Relaxed point defects in HfSO (P4/nmm)

Each is one defect in a periodic cell, named by the atoms that it adds and removes. Nearby atoms may have rearranged, and its site needn't be the most stable one. Unless it was free, the lattice is the bulk crystal's, which may come from another functional.

One interstitial H atom (HHf16O16S16, charge +1), loosely relaxed in r2SCAN+rVV10:
49
Lattice="0 7.1175 -6.3377 7.1175 0 -6.3377 -7.1175 0 -6.3377" pbc="T T T"
S -0.907 6.234 -16.669
S 0.893 4.488 -15.047
H 0.895 6.674 -15.015
Hf -0.893 2.668 -13.926
Hf -4.46 6.223 -13.934
Hf -0.975 6.198 -13.858
Hf 2.759 6.194 -13.859
O -2.66 2.669 -12.672
O 0.89 2.686 -12.701
O -0.901 4.446 -12.672
O 2.681 4.446 -12.667
O -2.697 6.219 -12.666
O 0.89 6.244 -12.723
O 4.478 6.218 -12.662
Hf 0.889 0.896 -11.511
Hf -2.678 4.441 -11.417
Hf 4.458 4.442 -11.413
Hf 0.889 4.456 -11.443
S -4.455 2.67 -10.332
S -0.892 2.672 -10.331
S 2.667 2.669 -10.327
S -4.426 6.227 -10.336
S -0.885 6.226 -10.337
S 2.664 6.227 -10.336
S 0.892 0.922 -8.803
S -2.676 0.891 -8.69
S 4.457 0.887 -8.691
S -2.661 4.443 -8.684
S 0.889 4.432 -8.696
S 4.444 4.444 -8.691
Hf -4.443 2.666 -7.583
Hf 2.711 2.679 -7.552
Hf -0.876 6.222 -7.592
Hf -0.932 2.682 -7.549
O -4.45 0.892 -6.354
O -0.9 0.881 -6.356
O 2.682 0.88 -6.357
O 6.231 0.892 -6.356
O 0.892 2.639 -6.381
O 0.891 6.22 -6.351
O -2.677 2.669 -6.328
O -0.886 4.44 -6.336
O 2.669 4.44 -6.341
Hf -2.678 0.891 -5.088
Hf 0.892 0.884 -5.112
Hf 4.459 0.891 -5.089
Hf 0.892 4.438 -5.118
S -0.879 2.669 -3.994
S 0.89 0.89 -2.361

One interstitial H atom (HHf16O16S16, charge -1), relaxed in r2SCAN+rVV10:
49
Lattice="0 7.1175 -6.3377 7.1175 0 -6.3377 -7.1175 0 -6.3377" pbc="T T T"
S -0.877 6.249 -16.676
S 0.889 4.466 -15.037
Hf -0.893 2.672 -13.926
Hf -4.455 6.238 -13.908
Hf -0.878 6.224 -13.908
Hf 2.664 6.223 -13.907
O -0.884 0.904 -12.68
O 0.892 2.672 -12.733
O -0.886 4.442 -12.674
O 2.668 4.44 -12.68
O -2.666 6.232 -12.673
O 0.894 6.244 -12.71
O 4.451 6.231 -12.681
Hf 0.892 1.01 -11.392
Hf 0.891 4.334 -11.392
Hf -2.695 4.453 -11.43
Hf 4.473 4.451 -11.43
H 0.892 2.679 -10.532
S -4.492 2.674 -10.339
S -1.186 2.667 -10.308
S 2.969 2.678 -10.308
S -0.872 6.212 -10.335
S 2.66 6.215 -10.338
S -4.462 6.251 -10.335
S -2.703 0.859 -8.68
S 4.49 0.867 -8.681
S 0.887 0.964 -8.717
S 0.898 4.38 -8.717
S -2.705 4.478 -8.681
S 4.488 4.485 -8.681
Hf -4.44 2.671 -7.588
Hf -0.907 2.671 -7.594
Hf 2.692 2.673 -7.594
Hf -0.88 6.239 -7.569
O -0.882 0.897 -6.355
O 2.67 0.896 -6.359
O -2.656 2.672 -6.36
O 0.892 2.673 -6.358
O 4.44 2.674 -6.36
O -0.885 4.449 -6.359
O 2.668 4.449 -6.355
O 0.89 6.219 -6.373
O -4.447 0.903 -6.337
Hf -2.639 0.893 -5.091
Hf 0.898 0.883 -5.119
Hf 4.429 0.895 -5.092
Hf 0.886 4.464 -5.12
S -0.842 2.672 -4.001
S 0.896 0.878 -2.362

One interstitial H atom (HHf16O16S16, atomic moments summing to 0.6 μB), relaxed in r2SCAN+rVV10:
49
Lattice="0 7.1175 -6.3377 7.1175 0 -6.3377 -7.1175 0 -6.3377" pbc="T T T"
S -0.885 6.234 -16.673
S 0.891 4.455 -15.034
Hf -0.886 2.672 -13.924
Hf -4.448 6.23 -13.925
Hf -0.885 6.232 -13.925
Hf 2.672 6.232 -13.922
O -0.883 0.893 -12.682
O 0.892 2.673 -12.687
O -0.886 4.452 -12.681
O 2.668 4.452 -12.682
O -2.667 6.231 -12.686
O 0.893 6.237 -12.69
O 4.451 6.231 -12.687
Hf 0.894 0.904 -11.45
Hf 0.89 4.443 -11.451
Hf -2.684 4.457 -11.447
Hf 4.463 4.454 -11.444
H 0.888 2.673 -10.439
S -4.465 2.673 -10.335
S -1.036 2.67 -10.31
S 2.818 2.675 -10.311
S -4.45 6.236 -10.336
S -0.883 6.227 -10.336
S 2.669 6.229 -10.335
S -2.682 0.881 -8.692
S 0.891 0.91 -8.707
S 4.468 0.883 -8.691
S 0.893 4.435 -8.707
S -2.683 4.463 -8.691
S 4.467 4.464 -8.692
Hf -4.447 2.673 -7.586
Hf -0.897 2.673 -7.577
Hf 2.682 2.672 -7.577
Hf -0.887 6.23 -7.585
O -0.885 0.896 -6.352
O 2.671 0.896 -6.352
O 0.892 2.673 -6.352
O -0.886 4.45 -6.352
O 2.67 4.45 -6.352
O 0.892 6.226 -6.353
O -4.447 0.894 -6.343
O -2.669 2.673 -6.348
O 4.453 2.673 -6.347
Hf -2.65 0.889 -5.109
Hf 0.895 0.895 -5.109
Hf 4.439 0.891 -5.106
Hf 0.889 4.451 -5.109
S -0.868 2.672 -3.997
S 0.893 0.889 -2.358
